Relaxed crystal structures

Tl2PoBr6 (Fm-3m), relaxed in r2SCAN+rVV10:
{"group": "Fm-3m", "cell": {"a": 10.637}, "sites": [["Tl", "8c", 0.25, 0.25, 0.25], ["Po", "4a", 0, 0, 0], ["Br", "24e", 0.2582, 0, 0]]}

In2TeCl6 (Fm-3m), relaxed in r2SCAN+rVV10:
{"group": "Fm-3m", "cell": {"a": 10}, "sites": [["In", "8c", 0.25, 0.25, 0.25], ["Te", "4a", 0, 0, 0], ["Cl", "24e", 0.2538, 0, 0]]}
